Relaxed structures: Pnma MoO3(100) on Amm2 SrNb6O16(010)

4 cells of MoO3(100) on 1 of SrNb6O16(010), with [001] along [100]; the film is strained by +0.4% and −1.1% in the plane and +0.3% along its normal. The learned potential PET-MAD placed the film on the substrate, for up to three pairs of terminations. DFT then relaxed up to 6 Å on each side of the interface, with the rest of the substrate held and the rest of the film rigid, and the same atoms of each slab alone.

The interface (24 Mo, 24 Nb, 136 O and 4 Sr atoms), relaxed in r2SCAN+rVV10:
188
Lattice="3.8582 0 0 0 14.8051 0 0 0 56" pbc="T T F"
O 1.938 1.073 7.052
O 1.962 10.428 7.545
O 0.021 8.468 7.579
O 0.031 12.49 7.623
O 1.95 6.51 7.862
Nb 1.921 8.445 7.997
Nb 1.837 12.226 8.09
Nb 1.938 1.299 8.737
O 1.939 3.468 8.927
O 0.01 1.399 9.143
O 1.956 13.978 9.14
Nb 1.943 5.21 9.299
O 0.012 5.585 9.513
O 1.925 8.556 9.818
O 1.854 11.618 9.888
O 3.855 9.961 11.13
O 1.892 0.66 11.207
O 3.853 13.252 11.186
Nb 1.828 13.599 11.153
O 1.935 5.748 11.265
Nb 1.989 10.249 11.299
Sr 0.005 7.36 11.351
O 1.917 8.662 12.506
O 1.933 11.624 12.505
O 1.929 3.175 12.74
O 0 5.337 12.994
Nb 1.929 1.252 13.146
Nb 1.929 4.996 13.102
O 0 1.27 13.153
O 1.929 13.993 13.212
O 1.929 6.59 14.396
O 0 8.672 14.456
Nb 1.929 8.655 14.462
Nb 1.929 12.399 14.507
O 0 12.739 14.614
O 1.929 10.578 14.869
O 1.929 1.247 15.07
O 1.929 4.261 15.095
O 0 2.594 16.384
Nb 1.929 2.825 16.384
O 0 5.863 16.384
Nb 1.929 5.992 16.384
O 1.929 8.021 16.384
O 1.929 13.133 16.384
Sr 0 14.802 16.384
O 1.929 1.247 17.697
O 1.929 4.261 17.672
O 1.929 10.578 17.898
O 0 12.739 18.152
O 0 8.672 18.311
Nb 1.929 8.655 18.305
Nb 1.929 12.399 18.26
O 1.929 6.59 18.371
O 0 1.27 19.614
Nb 1.929 1.252 19.621
O 1.929 13.993 19.555
Nb 1.929 4.996 19.665
O 0 5.337 19.773
O 1.929 3.175 20.027
O 1.929 8.649 20.228
O 1.929 11.663 20.254
O 1.929 0.619 21.542
O 1.929 5.731 21.542
Sr 0 7.399 21.542
O 0 9.996 21.542
Nb 1.929 10.228 21.542
O 0 13.265 21.542
Nb 1.929 13.394 21.542
O 1.931 8.674 22.85
O 1.934 11.681 22.771
O 1.928 3.064 22.95
Nb 1.993 4.883 23.328
O 0.001 5.154 23.256
Nb 2.043 1.187 23.507
O 1.933 14.021 23.55
O 0.026 1.171 23.686
O 1.916 6.469 24.589
O 0.038 8.489 24.691
O 0.011 12.52 24.683
Nb 2.078 8.633 24.825
Nb 1.933 12.287 24.83
O 1.948 10.456 25.317
O 1.897 4.125 25.354
O 1.936 1.348 25.485
Sr 0.019 14.716 26.186
O 1.947 13.286 26.365
Nb 1.801 6.05 26.519
O 3.822 5.898 26.681
O 1.925 7.908 26.661
Nb 1.928 2.954 26.79
O 3.846 2.428 27.065
O 1.929 4.469 27.84
O 1.742 6.626 29.048
O 1.745 10.077 29.028
O 1.812 2.262 29.101
O 1.749 14.014 29.085
Mo 1.625 2.653 30.737
Mo 1.604 6.428 30.7
Mo 1.613 10.099 30.682
Mo 1.603 13.817 30.745
O 3.748 2.678 30.927
O 3.726 6.398 30.935
O 3.726 10.105 30.928
O 3.721 13.805 30.959
O 1.874 4.529 31.068
O 1.871 11.962 31.2
O 1.872 8.264 31.279
O 1.875 0.829 31.367
O 1.882 2.719 33.041
O 1.873 6.387 33.055
O 1.874 10.105 33.099
O 1.879 13.801 33.1
O 0.032 0.866 33.398
O 0.02 4.551 33.359
O 0.019 8.24 33.379
O 0.024 11.952 33.369
Mo 2.157 0.848 33.611
Mo 2.139 4.559 33.612
Mo 2.141 8.258 33.608
Mo 2.145 11.947 33.614
O 1.997 0.857 35.273
O 1.997 4.558 35.273
O 1.997 8.26 35.273
O 1.997 11.961 35.273
O 0.066 2.711 35.866
O 0.066 6.412 35.866
O 0.066 10.113 35.866
O 0.066 13.815 35.866
Mo 0.214 2.693 37.536
Mo 0.214 6.394 37.536
Mo 0.214 10.095 37.536
Mo 0.214 13.797 37.536
O 1.947 2.638 37.777
O 1.947 6.339 37.777
O 1.947 10.041 37.777
O 1.947 13.742 37.777
O 3.797 0.821 38.056
O 3.797 4.522 38.056
O 3.797 8.223 38.056
O 3.797 11.924 38.056
O 3.807 2.676 39.903
O 3.807 6.377 39.903
O 3.807 10.079 39.903
O 3.807 13.78 39.903
O 1.799 0.849 40.191
O 1.799 4.55 40.191
O 1.799 8.251 40.191
O 1.799 11.953 40.191
Mo 3.533 0.814 40.427
Mo 3.533 4.516 40.427
Mo 3.533 8.217 40.427
Mo 3.533 11.918 40.427
O 3.677 0.804 42.094
O 3.677 4.505 42.094
O 3.677 8.206 42.094
O 3.677 11.908 42.094
O 1.744 2.655 42.7
O 1.744 6.357 42.7
O 1.744 10.058 42.7
O 1.744 13.759 42.7
Mo 1.606 2.656 44.366
Mo 1.606 6.357 44.366
Mo 1.606 10.059 44.366
Mo 1.606 13.76 44.366
O 3.731 2.658 44.613
O 3.731 6.36 44.613
O 3.731 10.061 44.613
O 3.731 13.762 44.613
O 1.873 0.807 44.887
O 1.873 4.509 44.887
O 1.873 8.21 44.887
O 1.873 11.911 44.887
O 1.857 2.659 46.744
O 1.857 6.36 46.744
O 1.857 10.062 46.744
O 1.857 13.763 46.744
O 0.005 0.808 47.044
O 0.005 4.509 47.044
O 0.005 8.21 47.044
O 0.005 11.911 47.044
Mo 2.124 0.813 47.279
Mo 2.124 4.515 47.279
Mo 2.124 8.216 47.279
Mo 2.124 11.917 47.279
O 1.977 0.811 48.938
O 1.977 4.513 48.938
O 1.977 8.214 48.938
O 1.977 11.915 48.938

The strained slab of Pnma MoO3(100) alone (24 Mo and 72 O atoms), relaxed in r2SCAN+rVV10:
96
Lattice="3.8582 0 0 0 14.8051 0 0 0 33.6" pbc="T T F"
O 1.765 2.761 6.923
O 1.767 6.457 6.922
O 1.987 10.163 6.905
O 1.767 13.87 6.922
Mo 1.621 2.761 8.581
Mo 1.622 6.462 8.58
Mo 2.139 10.163 8.563
Mo 1.623 13.864 8.58
O 3.741 2.763 8.818
O 3.743 6.465 8.819
O 0.024 10.165 8.803
O 3.743 13.867 8.819
O 1.893 0.912 9.109
O 1.893 4.613 9.109
O 1.903 8.314 9.099
O 1.903 12.016 9.099
O 1.883 2.759 10.963
O 1.883 6.46 10.961
O 1.917 10.161 10.957
O 1.883 13.863 10.961
O 0.031 0.909 11.248
O 0.031 4.61 11.247
O 0.032 8.31 11.246
O 0.032 12.015 11.246
Mo 2.156 0.908 11.486
Mo 2.156 4.609 11.486
Mo 2.154 8.309 11.486
Mo 2.154 12.013 11.486
O 2.008 0.907 13.149
O 2.008 4.609 13.149
O 2.008 8.31 13.149
O 2.008 12.011 13.149
O 0.077 2.761 13.742
O 0.077 6.462 13.742
O 0.077 10.164 13.742
O 0.077 13.865 13.742
Mo 0.225 2.743 15.412
Mo 0.225 6.445 15.412
Mo 0.225 10.146 15.412
Mo 0.225 13.847 15.412
O 1.959 2.689 15.653
O 1.959 6.39 15.653
O 1.959 10.091 15.653
O 1.959 13.793 15.653
O 3.808 0.871 15.932
O 3.808 4.572 15.932
O 3.808 8.274 15.932
O 3.808 11.975 15.932
O 3.818 2.726 17.779
O 3.818 6.428 17.779
O 3.818 10.129 17.779
O 3.818 13.83 17.779
O 1.81 0.899 18.067
O 1.81 4.6 18.067
O 1.81 8.302 18.067
O 1.81 12.003 18.067
Mo 3.544 0.865 18.302
Mo 3.544 4.566 18.302
Mo 3.544 8.267 18.302
Mo 3.544 11.969 18.302
O 3.688 0.854 19.97
O 3.688 4.556 19.97
O 3.688 8.257 19.97
O 3.688 11.958 19.97
O 1.755 2.706 20.576
O 1.755 6.407 20.576
O 1.755 10.108 20.576
O 1.755 13.81 20.576
Mo 1.617 2.707 22.242
Mo 1.617 6.408 22.242
Mo 1.617 10.109 22.242
Mo 1.617 13.81 22.242
O 3.742 2.709 22.489
O 3.742 6.41 22.489
O 3.742 10.111 22.489
O 3.742 13.813 22.489
O 1.885 0.858 22.763
O 1.885 4.559 22.763
O 1.885 8.261 22.763
O 1.885 11.962 22.763
O 1.868 2.709 24.62
O 1.868 6.411 24.62
O 1.868 10.112 24.62
O 1.868 13.813 24.62
O 0.016 0.858 24.919
O 0.016 4.559 24.919
O 0.016 8.261 24.919
O 0.016 11.962 24.919
Mo 2.135 0.864 25.155
Mo 2.135 4.565 25.155
Mo 2.135 8.266 25.155
Mo 2.135 11.967 25.155
O 1.988 0.862 26.814
O 1.988 4.563 26.814
O 1.988 8.264 26.814
O 1.988 11.966 26.814

The interface (24 Mo, 24 Nb, 136 O and 4 Sr atoms), relaxed in r2SCAN+rVV10:
188
Lattice="3.8582 0 0 0 14.8051 0 0 0 56" pbc="T T F"
O 1.882 4.424 6.909
O 3.836 2.37 7.62
Nb 1.953 2.936 7.982
O 3.797 5.824 8.112
O 1.902 7.828 8.081
Nb 1.774 5.99 8.282
O 1.893 13.293 8.416
Sr 3.81 14.705 8.788
O 1.887 1.362 9.305
O 1.929 4.085 9.415
O 1.918 10.433 9.409
Nb 2.066 8.612 9.913
Nb 1.869 12.247 9.928
O 0.017 8.449 10.032
O 3.827 12.462 10.079
O 1.898 6.43 10.2
O 3.808 1.2 11.089
O 1.911 14.034 11.189
Nb 1.782 1.202 11.299
Nb 2.027 4.875 11.472
O 0.012 5.118 11.526
O 1.937 3.054 11.858
O 1.924 8.689 11.882
O 1.924 11.685 11.989
O 1.929 0.619 13.227
O 1.929 5.731 13.227
Sr 0 7.399 13.227
O 0 9.996 13.227
Nb 1.929 10.228 13.227
O 0 13.265 13.227
Nb 1.929 13.394 13.227
O 1.929 8.649 14.541
O 1.929 11.663 14.515
O 1.929 3.175 14.742
O 0 5.337 14.996
Nb 1.929 1.252 15.148
Nb 1.929 4.996 15.104
O 0 1.27 15.155
O 1.929 13.993 15.214
O 1.929 6.59 16.398
O 0 8.672 16.458
Nb 1.929 8.655 16.465
Nb 1.929 12.399 16.509
O 0 12.739 16.616
O 1.929 10.578 16.871
O 1.929 1.247 17.072
O 1.929 4.261 17.098
O 0 2.594 18.386
Nb 1.929 2.825 18.386
O 0 5.863 18.386
Nb 1.929 5.992 18.386
O 1.929 8.021 18.386
O 1.929 13.133 18.386
Sr 0 14.802 18.386
O 1.929 1.247 19.699
O 1.929 4.261 19.674
O 1.929 10.578 19.9
O 0 12.739 20.155
O 0 8.672 20.313
Nb 1.929 8.655 20.307
Nb 1.929 12.399 20.262
O 1.929 6.59 20.373
O 0 1.27 21.616
Nb 1.929 1.252 21.623
O 1.929 13.993 21.557
Nb 1.929 4.996 21.667
O 0 5.337 21.775
O 1.93 3.188 22.05
O 1.907 11.633 22.246
O 1.929 8.677 22.253
Sr 3.854 7.394 23.447
O 1.93 5.769 23.505
Nb 1.895 10.272 23.526
O 3.848 13.216 23.512
Nb 1.815 13.492 23.543
O 1.907 0.642 23.552
O 3.848 9.975 23.629
O 1.944 11.676 24.845
O 1.904 8.652 24.971
O 0.005 5.493 25.231
Nb 1.934 5.169 25.442
O 0.006 1.434 25.485
O 1.916 13.961 25.492
Nb 1.948 1.248 25.808
O 1.935 3.419 25.869
Nb 2.016 12.361 26.733
O 1.94 6.565 26.783
Nb 1.86 8.502 26.811
O 1.945 10.548 27.095
O 3.843 12.627 27.084
O 0.002 8.524 27.183
O 1.958 0.751 27.471
O 1.891 12.827 29.044
O 1.867 5.394 29.246
O 1.893 8.931 29.191
O 1.841 2.286 29.266
Mo 1.736 12.904 30.73
Mo 1.713 1.854 30.855
Mo 1.714 5.491 30.897
Mo 1.726 9.175 30.855
O 0.002 12.873 30.948
O 3.828 1.789 31.095
O 3.83 5.518 31.125
O 3.851 9.199 31.051
O 1.985 14.726 31.196
O 1.993 11.041 31.275
O 1.987 7.352 31.432
O 1.98 3.68 31.505
O 1.975 12.899 33.129
O 1.989 1.765 33.204
O 1.986 9.228 33.168
O 2.001 5.511 33.267
O 0.146 3.628 33.522
O 0.143 7.386 33.51
O 0.125 11.071 33.485
O 0.124 14.72 33.477
Mo 2.275 3.643 33.735
Mo 2.268 7.358 33.735
Mo 2.245 11.066 33.726
Mo 2.244 14.74 33.73
O 2.107 3.651 35.394
O 2.107 7.353 35.394
O 2.107 11.054 35.394
O 2.107 14.755 35.394
O 0.176 1.798 35.986
O 0.176 5.499 35.986
O 0.176 9.2 35.986
O 0.176 12.902 35.986
Mo 0.324 1.815 37.656
Mo 0.324 5.517 37.656
Mo 0.324 9.218 37.656
Mo 0.324 12.919 37.656
O 2.058 1.87 37.897
O 2.058 5.571 37.897
O 2.058 9.273 37.897
O 2.058 12.974 37.897
O 0.049 3.688 38.176
O 0.049 7.389 38.176
O 0.049 11.09 38.176
O 0.049 14.792 38.176
O 0.058 1.833 40.023
O 0.058 5.534 40.023
O 0.058 9.235 40.023
O 0.058 12.936 40.023
O 1.909 3.66 40.311
O 1.909 7.361 40.311
O 1.909 11.062 40.311
O 1.909 14.763 40.311
Mo 3.643 3.694 40.547
Mo 3.643 7.396 40.547
Mo 3.643 11.097 40.547
Mo 3.643 14.798 40.547
O 3.787 0.003 42.214
O 3.787 3.705 42.214
O 3.787 7.406 42.214
O 3.787 11.107 42.214
O 1.854 1.853 42.82
O 1.854 5.554 42.82
O 1.854 9.255 42.82
O 1.854 12.957 42.82
Mo 1.716 1.852 44.486
Mo 1.716 5.553 44.486
Mo 1.716 9.255 44.486
Mo 1.716 12.956 44.486
O 3.841 1.85 44.733
O 3.841 5.551 44.733
O 3.841 9.252 44.733
O 3.841 12.954 44.733
O 1.983 0 45.007
O 1.983 3.701 45.007
O 1.983 7.402 45.007
O 1.983 11.103 45.007
O 1.967 1.849 46.864
O 1.967 5.551 46.864
O 1.967 9.252 46.864
O 1.967 12.953 46.864
O 0.115 0 47.164
O 0.115 3.701 47.164
O 0.115 7.402 47.164
O 0.115 11.103 47.164
Mo 2.234 3.695 47.4
Mo 2.234 7.396 47.4
Mo 2.234 11.098 47.4
Mo 2.234 14.799 47.4
O 2.087 3.697 49.058
O 2.087 7.398 49.058
O 2.087 11.1 49.058
O 2.087 14.801 49.058
